Relaxed structures: Fm-3m Pd(100) on P63/mmc AuSn(10-10)

6 cells of Pd(100) on 2 of AuSn(10-10), with [011] along [0001]; the film is strained by +4.9% and +1.3% in the plane and −4.9% along its normal. The learned potential PET-MAD placed the film on the substrate, for up to three pairs of terminations. DFT then relaxed up to 6 Å on each side of the interface, with the rest of the substrate held and the rest of the film rigid, and the same atoms of each slab alone.

The interface (Au16Pd36Sn16), relaxed in r2SCAN+rVV10:
68
Lattice="0 5.5855 0 -8.6686 0 0 0 0 38.4" pbc="T T F"
Sn -8.649 1.395 7.083
Sn -4.315 1.395 7.083
Au -6.482 2.8 8.226
Au -2.148 2.8 8.226
Au -6.484 5.575 8.234
Au -2.15 5.575 8.234
Sn -8.65 4.188 9.34
Sn -4.316 4.188 9.34
Sn -6.501 1.397 10.722
Sn -2.167 1.397 10.722
Au -4.334 0 11.881
Au 0 0 11.881
Au -4.334 2.793 11.881
Au 0 2.793 11.881
Sn -6.501 4.189 13.132
Sn -2.167 4.189 13.132
Sn -4.334 1.396 14.383
Sn 0 1.396 14.383
Au -6.438 0.005 15.636
Au -2.232 0.005 15.636
Au -6.435 2.797 15.626
Au -2.235 2.797 15.626
Sn -0.001 4.187 16.627
Sn -4.337 4.197 17.073
Sn -6.354 1.418 18.13
Sn -2.337 1.417 18.13
Au -0.012 0.066 18.973
Au -0.011 2.763 19.005
Au -4.347 0.015 19.614
Au -4.345 2.793 19.634
Sn -6.84 4.228 20.437
Sn -1.853 4.227 20.437
Pd -0.013 0.079 21.903
Pd -0.013 2.812 21.916
Pd -5.711 0.122 22.158
Pd -2.985 0.122 22.159
Pd -5.709 2.773 22.169
Pd -2.986 2.772 22.17
Pd -7.271 4.242 23.922
Pd -1.425 4.242 23.922
Pd -7.288 1.446 23.956
Pd -1.408 1.445 23.956
Pd -4.349 1.445 24.106
Pd -4.348 4.243 24.05
Pd -5.831 0.043 25.846
Pd -2.866 0.043 25.846
Pd -0.014 0.044 25.829
Pd -5.83 2.853 25.844
Pd -2.866 2.853 25.844
Pd -0.014 2.852 25.827
Pd -7.238 1.448 27.672
Pd -4.348 1.448 27.672
Pd -1.459 1.448 27.672
Pd -7.238 4.241 27.672
Pd -4.348 4.241 27.672
Pd -1.459 4.241 27.672
Pd -5.793 0.052 29.505
Pd -2.903 0.052 29.505
Pd -0.014 0.052 29.505
Pd -5.793 2.845 29.505
Pd -2.903 2.845 29.505
Pd -0.014 2.845 29.505
Pd -7.236 1.449 31.328
Pd -4.347 1.449 31.328
Pd -1.457 1.449 31.328
Pd -7.236 4.242 31.328
Pd -4.347 4.242 31.328
Pd -1.457 4.242 31.328

The strained slab of Fm-3m Pd(100) alone (Pd36), relaxed in r2SCAN+rVV10:
36
Lattice="0 5.5855 0 -8.6686 0 0 0 0 22.4" pbc="T T F"
Pd -5.793 0.074 6.625
Pd -2.898 0.074 6.625
Pd -0.011 0.073 6.626
Pd -5.792 2.866 6.625
Pd -2.9 2.866 6.626
Pd -0.011 2.867 6.626
Pd -4.349 1.469 8.448
Pd -4.349 4.262 8.447
Pd -7.238 1.469 8.45
Pd -1.459 1.468 8.451
Pd -7.237 4.261 8.452
Pd -1.458 4.261 8.451
Pd -5.793 0.071 10.283
Pd -2.905 0.07 10.282
Pd -0.015 0.07 10.284
Pd -5.794 2.863 10.284
Pd -2.907 2.863 10.281
Pd -0.016 2.863 10.283
Pd -7.239 1.465 12.119
Pd -4.35 1.465 12.119
Pd -1.46 1.465 12.119
Pd -7.239 4.258 12.119
Pd -4.35 4.258 12.119
Pd -1.46 4.258 12.119
Pd -5.794 0.069 13.951
Pd -2.905 0.069 13.951
Pd -0.015 0.069 13.951
Pd -5.794 2.862 13.951
Pd -2.905 2.862 13.951
Pd -0.015 2.862 13.951
Pd -7.238 1.466 15.775
Pd -4.348 1.466 15.775
Pd -1.458 1.466 15.775
Pd -7.238 4.259 15.775
Pd -4.348 4.259 15.775
Pd -1.458 4.259 15.775
